Relaxed crystal structures

ZnS (P42/mnm), relaxed in r2SCAN:
{"group": "P4_2/mnm", "cell": {"a": 6.55, "c": 3.835}, "sites": [["Zn", "4g", 0.3257, 0.6743, 0], ["S", "4f", 0.3126, 0.3126, 0]]}
